Relaxed structures from a DFT study of the etch step (*O)SiF3 + MeOH(g) → *OH + SiF3(OCH3)(g) (MeOH breaking the last Si-O back bond; once the site has reacted with 1 HF) on α-quartz SiO2(0001) with 9.7 geminal silanols per nm²

They can include metastable forms, forms that only their symmetry keeps from distorting, and reference structures, such as a clean host or a free molecule. Many lattices were held, and may come from another functional. Learned potentials proposed many of the starting structures, and made any amorphous part.

A slab (28 H, 82 O and 34 Si atoms), relaxed in r2SCAN+rVV10 with the first 56 atoms held:
144
Lattice="12.8783 0 0 -6.4392 11.153 0 0 0 27.5" pbc="T T F"
O 4.898 0.035 6
H 0.004 0.703 6.009
O 0.299 1.628 6
H 8.283 2.296 6.009
O 8.578 3.221 6
H 3.683 3.89 6.009
O 3.978 4.815 6
H -0.916 5.483 6.009
O -0.621 6.408 6
H 7.363 7.076 6.009
O 7.658 8.001 6
H 2.764 8.669 6.009
O 3.058 9.595 6
H -1.836 10.263 6.009
H 6.634 0.006 6.192
H 2.035 1.599 6.192
H 10.314 3.192 6.192
H 5.714 4.786 6.192
H 1.115 6.379 6.192
H -3.484 7.972 6.192
H 4.794 9.565 6.192
O 7.541 0.274 6.441
O 2.942 1.867 6.441
O -1.658 3.46 6.441
O 6.621 5.053 6.441
O 2.022 6.647 6.441
O -2.578 8.24 6.441
O 5.701 9.833 6.441
Si 4.106 0.968 7.098
Si -0.493 2.562 7.098
Si 7.786 4.155 7.098
Si 3.187 5.748 7.098
Si -1.413 7.341 7.098
Si 6.866 8.935 7.098
Si 2.267 10.528 7.098
O 9.677 0.513 7.697
O 5.077 2.107 7.697
O 0.478 3.7 7.697
O 8.757 5.293 7.697
O 4.157 6.887 7.697
O -0.442 8.48 7.697
O -5.042 10.073 7.697
O -0.869 1.538 8.291
O 7.41 3.131 8.291
O 2.81 4.724 8.291
O -1.789 6.317 8.291
O 6.49 7.911 8.291
O 1.891 9.504 8.291
O -2.709 11.097 8.291
Si 10.744 0.739 8.89
Si 6.144 2.333 8.89
Si 1.545 3.926 8.89
Si -3.054 5.519 8.89
Si 5.225 7.113 8.89
Si 0.625 8.706 8.89
Si -3.974 10.299 8.89
O 6.657 0.915 9.462
O 2.038 2.517 9.502
O 10.292 4.107 9.503
O 5.71 5.697 9.487
O 1.086 7.288 9.505
O -3.483 8.885 9.481
O 4.793 10.472 9.478
O 10.054 1.57 10.089
O 5.468 3.161 10.096
O 0.851 4.762 10.09
O 9.143 6.383 10.098
O 4.516 7.937 10.08
O -0.07 9.538 10.084
O -4.662 11.133 10.089
Si 1.739 1.472 10.703
Si 10.001 3.059 10.7
Si 5.418 4.657 10.689
Si 0.814 6.249 10.712
Si -3.75 7.881 10.716
Si 4.454 9.434 10.669
Si -0.131 11.041 10.661
O 4.828 0.143 11.232
O 0.258 1.697 11.313
O 8.533 3.26 11.344
O 3.951 4.857 11.331
O 2.971 9.676 11.261
O -0.622 6.455 11.425
O 7.72 8.204 11.446
O -1.76 3.281 11.848
O 6.542 4.893 11.83
O 1.954 6.47 11.839
O -2.595 8.108 11.826
O 7.389 0.086 11.85
O 2.832 1.669 11.877
O 5.53 9.623 11.853
Si 2.295 10.571 12.426
Si 4.158 0.95 12.472
Si -0.446 2.581 12.469
Si 7.829 4.172 12.476
Si 3.253 5.76 12.474
Si -1.34 7.394 12.531
Si 6.872 9.045 12.536
O 9.774 0.543 12.922
O 5.218 2.049 13.001
O 0.599 3.68 13.006
O 8.907 5.26 12.996
O 4.313 6.851 12.995
O -0.275 8.467 13.096
O -5.119 10.287 13.114
H -3.408 10.615 13.644
O -0.865 1.657 13.728
O 1.958 9.663 13.723
H -5.615 10.868 13.711
O -2.59 11.137 13.726
O 7.381 3.322 13.772
O 2.824 4.88 13.76
O -1.853 6.562 13.823
O 6.47 8.109 13.791
Si 10.723 0.809 14.214
Si 6.139 2.405 14.286
Si 1.558 4.01 14.268
Si -3.028 5.547 14.274
Si 5.224 7.214 14.281
Si 0.752 8.76 14.304
O -2.197 4.313 14.915
O 4.937 10.66 14.884
O 6.9 1.138 14.957
O 2.11 2.684 15.001
O 5.856 5.888 14.995
O 1.495 7.497 14.993
H 6.473 0.28 15.137
H 10.281 3.435 15.115
H 6.818 5.933 15.144
H 1.087 6.607 15.134
H 4.506 9.81 15.097
H 8.892 1.587 15.229
O 9.852 1.752 15.24
H 3.055 2.677 15.214
H -0.29 4.777 15.244
H 5.283 4.168 15.322
O 0.665 4.973 15.261
H 3.331 7.823 15.28
O 4.281 8.054 15.317
O 5.225 3.194 15.372
O 8.802 6.204 15.354
O -0.08 9.611 15.438
H 9.131 6.404 16.233
H 0.173 9.441 16.35
